Relaxed structures: Pbca ZnSb(100) on Pnma Sb2S3(101)

2 cells of ZnSb(100) on 2 of Sb2S3(101), with [010] along [010]; the film is strained by −0.2% and −1.0% in the plane and +0.8% along its normal. The learned potential PET-MAD placed the film on the substrate, for up to three pairs of terminations. DFT then relaxed up to 6 Å on each side of the interface, with the rest of the substrate held and the rest of the film rigid, and the same atoms of each slab alone.

The strained slab of Pbca ZnSb(100) alone (64 Sb and 64 Zn atoms), relaxed in r2SCAN+rVV10:
128
Lattice="7.6777 0 0 0 16.0262 0 0 0 38.4" pbc="T T F"
Sb 0.778 1.777 7.094
Sb 5.944 5.781 7.093
Sb 0.779 9.791 7.094
Sb 5.945 13.797 7.093
Zn 2.296 3.355 8.437
Zn 4.427 7.363 8.434
Zn 2.298 11.368 8.436
Zn 4.429 15.38 8.434
Zn 6.471 2.056 8.768
Zn 0.253 6.062 8.764
Zn 6.472 10.071 8.768
Zn 0.254 14.076 8.764
Sb 1.989 0.078 9.031
Sb 4.735 4.083 9.032
Sb 1.988 8.09 9.031
Sb 4.736 12.097 9.032
Sb 5.946 0.089 10.565
Sb 0.778 4.098 10.563
Sb 5.945 8.102 10.563
Sb 0.779 12.11 10.563
Zn 2.23 1.881 11.126
Zn 4.493 5.886 11.124
Zn 2.229 9.893 11.126
Zn 4.493 13.899 11.124
Zn 6.058 3.864 11.631
Zn 0.664 7.872 11.631
Zn 6.059 11.877 11.631
Zn 0.666 15.886 11.631
Sb 4.595 1.793 12.315
Sb 2.127 5.801 12.315
Sb 4.596 9.806 12.314
Sb 2.127 13.814 12.315
Sb 0.797 1.771 13.612
Sb 5.923 5.778 13.61
Sb 0.797 9.784 13.612
Sb 5.923 13.791 13.61
Zn 2.248 3.893 14.264
Zn 4.47 7.898 14.267
Zn 2.248 11.906 14.264
Zn 4.47 15.911 14.267
Zn 6.084 1.927 14.742
Zn 0.634 5.935 14.742
Zn 6.084 9.94 14.742
Zn 0.634 13.948 14.742
Sb 2.086 0.041 15.4
Sb 4.634 4.049 15.395
Sb 2.086 8.054 15.4
Sb 4.634 12.062 15.395
Sb 5.93 0.044 16.733
Sb 0.796 4.051 16.732
Sb 5.93 8.057 16.733
Sb 0.796 12.064 16.732
Zn 2.247 1.929 17.385
Zn 4.48 5.933 17.382
Zn 2.247 9.942 17.385
Zn 4.48 13.946 17.382
Zn 6.09 3.89 17.866
Zn 0.636 7.898 17.865
Zn 6.09 11.903 17.866
Zn 0.636 15.911 17.865
Sb 4.636 1.77 18.519
Sb 2.09 5.78 18.514
Sb 4.636 9.783 18.519
Sb 2.09 13.793 18.514
Sb 0.797 1.771 19.853
Sb 5.923 5.778 19.85
Sb 0.797 9.784 19.853
Sb 5.923 13.791 19.85
Zn 2.248 3.893 20.505
Zn 4.47 7.898 20.507
Zn 2.248 11.906 20.505
Zn 4.47 15.911 20.507
Zn 6.084 1.927 20.982
Zn 0.634 5.935 20.983
Zn 6.084 9.94 20.982
Zn 0.634 13.948 20.983
Sb 2.086 0.041 21.64
Sb 4.634 4.049 21.635
Sb 2.086 8.054 21.64
Sb 4.634 12.062 21.635
Sb 5.93 0.044 22.974
Sb 0.796 4.051 22.973
Sb 5.93 8.057 22.974
Sb 0.796 12.064 22.973
Zn 2.247 1.929 23.625
Zn 4.48 5.933 23.622
Zn 2.247 9.942 23.625
Zn 4.48 13.946 23.622
Zn 6.09 3.89 24.106
Zn 0.636 7.898 24.105
Zn 6.09 11.903 24.106
Zn 0.636 15.911 24.105
Sb 4.636 1.77 24.759
Sb 2.09 5.78 24.755
Sb 4.636 9.783 24.759
Sb 2.09 13.793 24.755
Sb 0.797 1.771 26.093
Sb 5.923 5.778 26.09
Sb 0.797 9.784 26.093
Sb 5.923 13.791 26.09
Zn 2.251 3.864 26.752
Zn 4.473 7.872 26.756
Zn 2.251 11.877 26.752
Zn 4.473 15.885 26.756
Zn 6.083 1.887 27.216
Zn 0.636 5.888 27.213
Zn 6.083 9.9 27.216
Zn 0.636 13.901 27.213
Sb 2.092 0.056 27.874
Sb 4.628 4.069 27.875
Sb 2.092 8.069 27.874
Sb 4.628 12.082 27.875
Sb 5.836 0.065 29.317
Sb 0.893 4.065 29.316
Sb 5.836 8.079 29.317
Sb 0.893 12.078 29.316
Zn 2.626 2.058 29.616
Zn 4.104 6.072 29.623
Zn 2.626 10.071 29.616
Zn 4.104 14.085 29.623
Zn 6.168 3.272 29.964
Zn 0.557 7.278 29.964
Zn 6.168 11.285 29.964
Zn 0.557 15.291 29.964
Sb 4.608 1.719 31.288
Sb 2.119 5.722 31.283
Sb 4.608 9.732 31.288
Sb 2.119 13.735 31.283
